Relaxed structures from a DFT study of N on O's site next to a vacancy of O in Si2N2O (Cmc21)

They can include metastable forms, forms that only their symmetry keeps from distorting, and reference structures, such as a clean host or a free molecule. Many lattices were held, and may come from another functional. Learned potentials proposed many of the starting structures, and made any amorphous part.

A supercell with the defect (65 N, 30 O and 64 Si atoms, charge +2, net moment 1 μB), relaxed in HSE06:
159
Lattice="4.4423 8.2515 -9.7118 -4.4423 -8.2515 -9.7118 -13.327 -2.7505 0" pbc="T T T"
N -1.942 -0.719 -18.658
Si -11.746 -3.585 -16.999
Si -7.332 -0.858 -16.992
Si -1.554 -0.86 -16.985
Si -10.466 -0.832 -16.998
O -13.313 -3.933 -16.757
O -8.899 -1.179 -16.76
N -11.4 -2.066 -16.251
N -6.386 -2.076 -16.246
N -2.503 -2.074 -16.236
N -6.975 0.662 -16.24
N -1.906 0.663 -16.237
Si -10.447 -4.671 -14.574
Si -7.315 -4.675 -14.573
Si -11.755 -1.909 -14.583
Si -6.016 -1.912 -14.581
Si -2.875 -1.925 -14.565
Si -10.457 0.832 -14.569
Si -7.323 0.826 -14.555
Si -1.566 0.823 -14.55
O -8.881 -4.35 -14.297
O -4.447 -1.601 -14.32
O 0.004 1.145 -14.303
O -8.889 1.157 -14.314
N -10.825 -6.177 -13.806
N -11.374 -3.423 -13.83
N -6.39 -3.426 -13.826
N -2.498 -3.43 -13.811
N -10.826 -0.679 -13.819
N -6.944 -0.683 -13.814
N -1.952 -0.683 -13.809
N -6.394 2.07 -13.816
N -2.495 2.071 -13.815
Si -11.793 -3.526 -12.19
Si -5.976 -3.528 -12.185
Si -10.449 -0.82 -12.15
Si -7.305 -6.352 -12.147
Si -10.461 -6.348 -12.147
Si -2.851 -3.576 -12.141
Si -7.321 -0.82 -12.145
Si -1.593 -0.82 -12.139
Si -6.018 1.921 -12.142
Si -2.88 1.923 -12.142
Si -1.57 4.66 -12.142
Si 1.568 4.662 -12.145
O -8.884 -6.549 -11.854
O -13.339 -3.883 -11.889
O -4.431 -3.884 -11.881
O -8.885 -1.169 -11.893
O -4.449 1.593 -11.905
O 0 4.334 -11.898
N -15.278 -7.576 -11.385
N -11.357 -7.591 -11.38
N -10.916 -4.822 -11.388
N -6.853 -4.824 -11.387
N -11.385 -2.061 -11.39
N -6.384 -2.061 -11.387
N -2.487 -2.073 -11.38
N -10.827 0.677 -11.385
N -6.946 0.68 -11.385
N -1.96 0.681 -11.383
N -6.39 3.427 -11.387
N -2.502 3.427 -11.388
N 1.944 6.168 -11.386
Si -16.172 -10.188 -9.719
Si -11.79 -7.516 -9.727
Si -5.976 -7.52 -9.728
Si -14.919 -7.432 -9.716
Si -11.05 -4.771 -9.746
Si -6.72 -4.773 -9.746
Si -11.775 -1.859 -9.732
Si -5.998 -1.858 -9.729
Si -2.855 -1.921 -9.711
Si -10.454 0.834 -9.714
Si -7.317 0.844 -9.714
Si -1.592 0.834 -9.714
Si -6.008 3.576 -9.716
Si -2.873 3.574 -9.715
Si -1.563 6.3 -9.715
Si 1.563 6.303 -9.715
O -13.335 -7.113 -9.492
O -4.43 -7.118 -9.499
O -4.432 -1.595 -9.472
O -8.887 1.157 -9.462
O -0.013 1.161 -9.478
O -4.44 3.907 -9.472
O 0 6.657 -9.467
N -11.386 -8.97 -8.952
N -15.282 -8.932 -8.957
N -2.494 -3.43 -8.957
N -10.822 -0.68 -8.953
N -6.944 -0.672 -8.954
N -1.939 -0.68 -8.956
N -6.384 2.07 -8.957
N -2.51 2.066 -8.954
N -6.931 4.815 -8.957
N -1.933 4.801 -8.957
N 1.932 4.804 -8.954
N -10.925 -6.203 -8.942
N -6.839 -6.205 -8.941
N -11.411 -3.393 -8.928
N -6.365 -3.392 -8.928
Si -2.848 -3.576 -7.282
Si -10.451 -0.812 -7.276
Si -7.315 -0.808 -7.277
Si -1.593 -0.818 -7.279
Si -6.011 1.926 -7.286
Si -2.879 1.922 -7.283
Si -1.57 4.66 -7.284
Si 1.567 4.667 -7.278
Si -10.528 -6.324 -7.243
Si -7.238 -6.326 -7.242
Si -11.785 -3.539 -7.221
Si -5.985 -3.54 -7.224
O -4.427 -3.904 -7.052
N -8.883 -6.539 -6.951
O -13.342 -3.897 -7.042
O -8.882 -1.163 -7.048
O -4.446 1.589 -7.032
O -0.001 4.34 -7.025
N -15.262 -7.571 -6.532
N -10.864 -4.804 -6.523
N -6.906 -4.803 -6.523
N -2.501 -2.067 -6.528
N -11.384 -2.045 -6.515
N -6.381 -2.043 -6.519
N -10.818 0.689 -6.525
N -6.949 0.695 -6.526
N -1.949 0.686 -6.524
N -6.371 3.436 -6.528
N -2.504 3.429 -6.526
Si -2.872 -1.924 -4.855
Si -10.451 0.835 -4.851
Si -7.317 0.835 -4.854
Si -1.568 0.827 -4.856
Si -10.456 -4.671 -4.843
Si -7.316 -4.671 -4.844
Si -11.754 -1.908 -4.835
Si -6.011 -1.911 -4.84
O -8.886 -4.332 -4.629
O -4.441 -1.592 -4.605
O -8.882 1.164 -4.598
O -0.001 1.16 -4.604
N -11.386 -3.428 -4.102
N -6.387 -3.427 -4.103
N -2.502 -3.433 -4.105
N -10.819 -0.675 -4.096
N -6.939 -0.672 -4.099
N -1.944 -0.682 -4.105
N -2.498 2.069 -4.093
Si -11.753 -3.583 -2.427
Si -1.573 -0.854 -2.44
Si -10.45 -0.831 -2.427
Si -7.307 -0.849 -2.435
O -13.328 -3.891 -2.176
O -8.877 -1.139 -2.17
N -11.367 -2.076 -1.677
N -6.381 -2.081 -1.675
N -1.968 0.655 -1.669
